Relaxed crystal structures

AgMg2GaSe4 (I-42m), relaxed in HSEsol:
{"group": "I-42m", "cell": {"a": 5.957, "c": 11.276}, "sites": [["Ag", "2a", 0, 0, 0], ["Mg", "4d", 0, 0.5, 0.25], ["Ga", "2b", 0, 0, 0.5], ["Se", "8i", 0.2326, 0.2326, 0.3775]]}

TlAg4Mg8Ga3Se16 (P-4m2), relaxed in HSEsol:
{"group": "P-4m2", "cell": {"a": 8.45, "c": 11.419}, "sites": [["Tl", "1a", 0, 0, 0], ["Ga", "1b", 0.5, 0.5, 0], ["Ga", "2g", 0, 0.5, 0.4984], ["Ag", "1d", 0, 0, 0.5], ["Ag", "1c", 0.5, 0.5, 0.5], ["Ag", "2g", 0, 0.5, 0.0049], ["Mg", "8l", 0.2529, 0.2531, 0.254], ["Se", "4j", 0.2512, 0, 0.1333], ["Se", "4k", 0.2686, 0.5, 0.1233], ["Se", "4j", 0.2673, 0, 0.6224], ["Se", "4k", 0.2332, 0.5, 0.6182]]}

Ag4Mg8Ga3SbSe16 (P-4m2), relaxed in HSEsol:
{"group": "P-4m2", "cell": {"a": 8.453, "c": 11.525}, "sites": [["Sb", "1a", 0, 0, 0], ["Ga", "1b", 0.5, 0.5, 0], ["Ga", "2g", 0, 0.5, 0.4967], ["Ag", "1d", 0, 0, 0.5], ["Ag", "1c", 0.5, 0.5, 0.5], ["Ag", "2g", 0, 0.5, 0.0092], ["Mg", "8l", 0.2555, 0.2536, 0.2564], ["Se", "4j", 0.2604, 0, 0.1379], ["Se", "4k", 0.2697, 0.5, 0.1243], ["Se", "4j", 0.2668, 0, 0.623], ["Se", "4k", 0.2337, 0.5, 0.615]]}

Ag3Mg8InGa4Se16 (P-4m2), relaxed in HSEsol:
{"group": "P-4m2", "cell": {"a": 8.611, "c": 11.129}, "sites": [["In", "1d", 0, 0, 0.5], ["Ga", "1a", 0, 0, 0], ["Ga", "1b", 0.5, 0.5, 0], ["Ga", "2g", 0, 0.5, 0.4942], ["Ag", "1c", 0.5, 0.5, 0.5], ["Ag", "2g", 0, 0.5, 1.0018], ["Mg", "8l", 0.2564, 0.2511, 0.2456], ["Se", "4j", 0.232, 0, 0.1213], ["Se", "4k", 0.2706, 0.5, 0.1209], ["Se", "4j", 0.2859, 0, 0.6413], ["Se", "4k", 0.2288, 0.5, 0.6196]]}

Ag4PbMg7Ga4Se16 (P-4), relaxed in HSEsol:
{"group": "P-4", "cell": {"a": 8.488, "c": 11.421}, "sites": [["Pb", "1a", 0, 0, 0], ["Mg", "1b", 0, 0, 0.5], ["Mg", "1c", 0.5, 0.5, 0], ["Mg", "1d", 0.5, 0.5, 0.5], ["Mg", "2g", 0, 0.5, 0.0012], ["Mg", "2g", 0, 0.5, 0.4991], ["Ga", "4h", 0.2515, 0.2582, 0.7442], ["Ag", "4h", 0.2464, 0.2599, 0.2549], ["Se", "4h", 0.014, 0.2743, 0.8548], ["Se", "4h", 0.4785, 0.2507, 0.8717], ["Se", "4h", 0.2499, 0.022, 0.627], ["Se", "4h", 0.2525, 0.4875, 0.6224]]}

Ag4PbMg7Ga4Se16 (P-4), relaxed in r2SCAN:
{"group": "P-4", "cell": {"a": 8.581, "c": 11.439}, "sites": [["Ag", "4h", 0.2467, 0.261, 0.2547], ["Pb", "1a", 0, 0, 0], ["Mg", "1b", 0, 0, 0.5], ["Mg", "1c", 0.5, 0.5, 0], ["Mg", "1d", 0.5, 0.5, 0.5], ["Mg", "2g", 0, 0.5, 0.0011], ["Mg", "2g", 0, 0.5, 0.4993], ["Ga", "4h", 0.2515, 0.2578, 0.7441], ["Se", "4h", 0.015, 0.275, 0.8549], ["Se", "4h", 0.0225, 0.75, 0.374], ["Se", "4h", 0.2506, 0.5229, 0.127], ["Se", "4h", 0.2526, 0.4861, 0.6216]]}

Ag4Mg7Ga4SnSe16 (P1), relaxed in HSEsol:
{"group": "P1", "cell": {"a": 8.385, "b": 8.466, "c": 11.45, "alpha": 89.94, "beta": 87.99, "gamma": 89}, "sites": [["Sn", "1a", 0.066, 0.9975, -0.0209], ["Mg", "1a", 0.0005, 0.0038, 0.5009], ["Mg", "1a", 0.5027, 0.4988, -0.0029], ["Mg", "1a", 0.5068, 0.4912, 0.4951], ["Mg", "1a", -0.0003, 0.5076, 0.0011], ["Mg", "1a", 0.5244, -0.0035, 1.0022], ["Mg", "1a", 0.0037, 0.5023, 0.4977], ["Mg", "1a", 0.4999, -0.0063, 0.4959], ["Ga", "1a", 0.2453, 0.2582, 0.7451], ["Ga", "1a", 0.7315, 0.7397, 0.7405], ["Ga", "1a", 0.2661, 0.757, 0.257], ["Ga", "1a", 0.7622, 0.2501, 0.2461], ["Ag", "1a", 0.2599, 0.2827, 0.2576], ["Ag", "1a", 0.7663, 0.7587, 0.2442], ["Ag", "1a", 0.2386, 0.7528, 0.7489], ["Ag", "1a", 0.7313, 0.2429, 0.7464], ["Se", "1a", 0.0004, 0.2742, 0.8595], ["Se", "1a", 0.9583, 0.7342, 0.8589], ["Se", "1a", 0.3014, 1.0006, 0.1595], ["Se", "1a", 0.7855, 0.0213, 0.1179], ["Se", "1a", 0.4669, 0.2465, 0.8761], ["Se", "1a", 0.5017, 0.7506, 0.8711], ["Se", "1a", 0.2491, 0.5343, 0.1258], ["Se", "1a", 0.7471, 0.4851, 0.1286], ["Se", "1a", 0.2466, 0.0217, 0.628], ["Se", "1a", 0.7424, 0.9776, 0.6255], ["Se", "1a", 0.0231, 0.7546, 0.3742], ["Se", "1a", 0.986, 0.2526, 0.372], ["Se", "1a", 0.2525, 0.4877, 0.6231], ["Se", "1a", 0.7454, 0.5076, 0.6224], ["Se", "1a", 0.4977, 0.7409, 0.3736], ["Se", "1a", 0.5271, 0.2435, 0.3709]]}

TlAg3Mg8Ga4Se16 (Imm2), relaxed in HSEsol:
{"group": "Imm2", "cell": {"a": 8.508, "b": 17.334, "c": 11.124}, "sites": [["Tl", "2a", 0, 0, -0.0445], ["Ag", "2b", 0, 0.5, 0.0151], ["Ag", "4d", 0, 0.249, 0.5009], ["Ga", "2a", 0, 0, 0.5029], ["Ga", "2b", 0, 0.5, 0.5036], ["Ga", "4d", 0, 0.2557, 0.9956], ["Mg", "8e", 0.2515, 0.1252, 0.2529], ["Mg", "8e", 0.2588, 0.1288, 0.7443], ["Se", "4c", 0.2726, 0, 0.1297], ["Se", "4d", 0, 0.1595, 0.8464], ["Se", "4c", 0.2282, 0, 0.6315], ["Se", "4d", 0, 0.3739, 0.8839], ["Se", "8e", 0.2711, 0.2526, 0.6198], ["Se", "4d", 0, 0.1151, 0.3811], ["Se", "4d", 0, 0.3844, 0.3814]]}

Ag4PbMg7Ga4Se16 (P1), relaxed in HSEsol:
{"group": "P1", "cell": {"a": 8.507, "b": 8.546, "c": 11.286, "alpha": 90.22, "beta": 90.8, "gamma": 90.36}, "sites": [["Pb", "1a", 0.2209, 0.2405, 0.238], ["Mg", "1a", -0.0053, -0.0095, 0.5063], ["Mg", "1a", 0.5107, 0.503, 0.9924], ["Mg", "1a", 0.4983, 0.5028, 0.5034], ["Mg", "1a", -0.0059, 0.5078, 0.9879], ["Mg", "1a", 0.5163, -0.0025, 0.9933], ["Mg", "1a", -0.0026, 0.5103, 0.5062], ["Mg", "1a", 0.4976, -0.0025, 0.5036], ["Ga", "1a", 0.2464, 0.253, 0.7512], ["Ga", "1a", 0.7513, 0.7492, 0.7498], ["Ga", "1a", 0.258, 0.7499, 0.2499], ["Ga", "1a", 0.7383, 0.2471, 0.2475], ["Ag", "1a", -0.006, 0.0088, -0.0001], ["Ag", "1a", 0.75, 0.7478, 0.2515], ["Ag", "1a", 0.2438, 0.7515, 0.747], ["Ag", "1a", 0.7513, 0.2509, 0.7494], ["Se", "1a", 0.019, 0.2567, 0.87], ["Se", "1a", 0.982, 0.7555, 0.8684], ["Se", "1a", 0.2635, 0.9577, 0.1114], ["Se", "1a", 0.7501, 0.0152, 0.1349], ["Se", "1a", 0.4842, 0.2499, 0.8711], ["Se", "1a", 0.5178, 0.7494, 0.8662], ["Se", "1a", 0.2548, 0.5333, 0.112], ["Se", "1a", 0.7541, 0.4807, 0.1292], ["Se", "1a", 0.2489, 0.0209, 0.6272], ["Se", "1a", 0.7471, 0.9812, 0.6292], ["Se", "1a", 0.0244, 0.7498, 0.3692], ["Se", "1a", 0.947, 0.25, 0.395], ["Se", "1a", 0.2514, 0.4822, 0.6264], ["Se", "1a", 0.7483, 0.5184, 0.6273], ["Se", "1a", 0.4866, 0.7483, 0.375], ["Se", "1a", 0.5104, 0.2508, 0.3752]]}

Ag4PbMg7Ga4Se16 (P1), relaxed in HSEsol:
{"group": "P1", "cell": {"a": 8.339, "b": 8.367, "c": 11.679, "alpha": 91.71, "beta": 87.56, "gamma": 92.35}, "sites": [["Pb", "1a", 0.3271, 0.7847, 0.2462], ["Mg", "1a", 1.0047, -0.002, 0.4962], ["Mg", "1a", 0.5022, 0.4951, 1], ["Mg", "1a", 0.5204, 0.4715, 0.5167], ["Mg", "1a", 1.0058, 0.5166, 1.0108], ["Mg", "1a", 0.4803, 0.0117, 0.9864], ["Mg", "1a", 1.0152, 0.5072, 0.4962], ["Mg", "1a", 0.5177, -0.013, 0.5145], ["Ga", "1a", 0.2441, 0.2468, 0.7494], ["Ga", "1a", 0.75, 0.7549, 0.7529], ["Ga", "1a", -0.0195, 0.0231, 0.9887], ["Ga", "1a", 0.749, 0.2488, 0.25], ["Ag", "1a", 0.2508, 0.25, 0.253], ["Ag", "1a", 0.7787, 0.7577, 0.2531], ["Ag", "1a", 0.2526, 0.7515, 0.7519], ["Ag", "1a", 0.7501, 0.257, 0.749], ["Se", "1a", 0.0017, 0.2598, 0.8733], ["Se", "1a", 0.9777, 0.7691, 0.8789], ["Se", "1a", 0.2091, 0.0194, 0.0952], ["Se", "1a", 0.7402, 0.0132, 0.118], ["Se", "1a", 0.4773, 0.2547, 0.8629], ["Se", "1a", 0.5121, 0.7463, 0.8751], ["Se", "1a", 0.2523, 0.5035, 0.1255], ["Se", "1a", 0.7452, 0.4807, 0.1316], ["Se", "1a", 0.2474, 0.0118, 0.6287], ["Se", "1a", 0.7631, 0.9864, 0.638], ["Se", "1a", 1.0389, 0.7506, 0.3724], ["Se", "1a", 0.9742, 0.2481, 0.373], ["Se", "1a", 0.2509, 0.4775, 0.6323], ["Se", "1a", 0.7711, 0.5166, 0.6368], ["Se", "1a", 0.5478, 0.724, 0.4124], ["Se", "1a", 0.5106, 0.225, 0.3735]]}
